Relaxed structures from a DFT study of Hf(HCl)NCl3 adsorbed on Hf/N-terminated HfN(100)

They can include metastable forms and reference structures, such as a clean host or a free molecule. Learned potentials proposed many of the starting structures, and made any amorphous part.

A slab (Cl4HHf41N41), relaxed in rev-vdW-DF2 with the first 40 atoms held:
87
Lattice="10.1277 0 0 0 10.1277 0 0 0 25" pbc="T T F"
N 0.01 0 6
Hf 5.074 0 6
N 3.048 1.013 6
Hf 8.112 1.013 6
Hf 1.023 2.026 6
N 6.087 2.026 6
Hf 4.061 3.038 6
N 9.125 3.038 6
N 2.035 4.051 6
Hf 7.099 4.051 6
Hf 0.01 5.064 6
N 5.074 5.064 6
Hf 3.048 6.077 6
N 8.112 6.077 6
N 1.023 7.089 6
Hf 6.087 7.089 6
N 4.061 8.102 6
Hf 9.125 8.102 6
Hf 2.035 9.115 6
N 7.099 9.115 6
Hf 0.01 0 8.265
N 5.074 0 8.265
Hf 3.048 1.013 8.265
N 8.112 1.013 8.265
N 1.023 2.026 8.265
Hf 6.087 2.026 8.265
N 4.061 3.038 8.265
Hf 9.125 3.038 8.265
Hf 2.035 4.051 8.265
N 7.099 4.051 8.265
N 0.01 5.064 8.265
Hf 5.074 5.064 8.265
N 3.048 6.077 8.265
Hf 8.112 6.077 8.265
Hf 1.023 7.089 8.265
N 6.087 7.089 8.265
Hf 4.061 8.102 8.265
N 9.125 8.102 8.265
N 2.035 9.115 8.265
Hf 7.099 9.115 8.265
Hf 5.089 0.02 10.506
Hf 8.088 1.053 10.521
Hf 1.007 2.038 10.519
Hf 4.106 3.039 10.522
Hf 10.101 5.051 10.522
Hf 3.064 6.06 10.519
Hf 6.096 7.055 10.52
Hf 9.111 8.087 10.517
Hf 2.036 9.114 10.507
N 10.126 0.001 10.562
N 3.048 1.017 10.564
N 6.089 2.028 10.59
N 9.123 3.038 10.559
N 2.039 4.049 10.566
Hf 7.095 4.045 10.648
N 5.072 5.059 10.559
N 8.107 6.069 10.573
N 1.024 7.081 10.555
N 4.068 8.104 10.563
N 7.099 9.115 10.563
Hf 3.019 1.002 12.698
Hf 2.033 4.053 12.697
Hf 1.032 7.092 12.697
Hf 4.05 8.105 12.696
Hf 7.106 9.097 12.698
Hf 0.013 10.111 12.697
N 8.123 0.983 12.767
N 1.047 2.012 12.801
N 4.031 3.025 12.768
Hf 9.187 3.02 12.815
N 0.025 5.073 12.793
Hf 5.022 5.101 12.816
N 3.02 6.083 12.803
Hf 8.152 6.148 12.818
N 6.076 7.103 12.79
N 9.138 8.131 12.809
N 2.037 9.111 12.845
N 5.055 10.093 12.795
N 7.107 4.061 12.979
Hf 6.041 1.933 13.062
N 6.168 2.188 15.015
Hf 7.009 3.871 15.158
Cl 9.376 2.98 15.407
Cl 4.874 5.226 15.407
Cl 8.256 6.373 15.417
H 7.769 5.405 17.542
Cl 7.213 4.283 17.936

A slab (Cl4HHf41N41), relaxed in rev-vdW-DF2 with the first 40 atoms held:
87
Lattice="10.1277 0 0 0 10.1277 0 0 0 25" pbc="T T F"
N 0.01 0 6
Hf 5.074 0 6
N 3.048 1.013 6
Hf 8.112 1.013 6
Hf 1.023 2.026 6
N 6.087 2.026 6
Hf 4.061 3.038 6
N 9.125 3.038 6
N 2.035 4.051 6
Hf 7.099 4.051 6
Hf 0.01 5.064 6
N 5.074 5.064 6
Hf 3.048 6.077 6
N 8.112 6.077 6
N 1.023 7.089 6
Hf 6.087 7.089 6
N 4.061 8.102 6
Hf 9.125 8.102 6
Hf 2.035 9.115 6
N 7.099 9.115 6
Hf 0.01 0 8.265
N 5.074 0 8.265
Hf 3.048 1.013 8.265
N 8.112 1.013 8.265
N 1.023 2.026 8.265
Hf 6.087 2.026 8.265
N 4.061 3.038 8.265
Hf 9.125 3.038 8.265
Hf 2.035 4.051 8.265
N 7.099 4.051 8.265
N 0.01 5.064 8.265
Hf 5.074 5.064 8.265
N 3.048 6.077 8.265
Hf 8.112 6.077 8.265
Hf 1.023 7.089 8.265
N 6.087 7.089 8.265
Hf 4.061 8.102 8.265
N 9.125 8.102 8.265
N 2.035 9.115 8.265
Hf 7.099 9.115 8.265
Hf 8.098 0.99 10.506
Hf 1.023 2.027 10.51
Hf 4.07 3.049 10.525
Hf 7.093 4.083 10.524
Hf 10.125 5.08 10.521
Hf 3.081 6.088 10.53
Hf 9.081 8.101 10.524
Hf 2.051 9.104 10.518
Hf 5.098 10.087 10.52
N 3.06 1.01 10.564
N 6.088 2.024 10.559
N 9.117 3.035 10.561
N 2.034 4.059 10.555
N 5.079 5.071 10.558
N 8.114 6.081 10.56
N 1.018 7.093 10.566
Hf 6.091 7.1 10.621
N 4.062 8.102 10.56
N 7.099 9.114 10.582
N 0.012 10.122 10.564
Hf 0.034 0.01 12.7
Hf 3.046 1.024 12.7
Hf 6.079 2.04 12.694
Hf 9.135 3.036 12.695
Hf 2.027 4.047 12.698
Hf 1.028 7.087 12.7
N 5.063 0.028 12.764
N 8.133 1.048 12.78
N 1.02 2.029 12.844
N 4.054 3.017 12.822
N 7.11 4.033 12.797
Hf 5.05 5.015 12.764
N 0.027 5.062 12.81
N 3.036 6.063 12.816
Hf 8.141 6.053 12.802
Hf 4.02 8.109 12.813
N 9.154 8.111 12.776
N 2.019 9.124 12.796
N 6.074 7.076 13.047
Hf 7.142 9.196 13.055
N 7.071 9.081 15.022
Cl 8.207 5.805 15.422
Hf 6.203 7.473 15.416
Cl 3.782 8.166 15.386
Cl 5.199 4.448 15.522
H 6.529 4.677 15.651
Cl 6.144 7.207 17.793
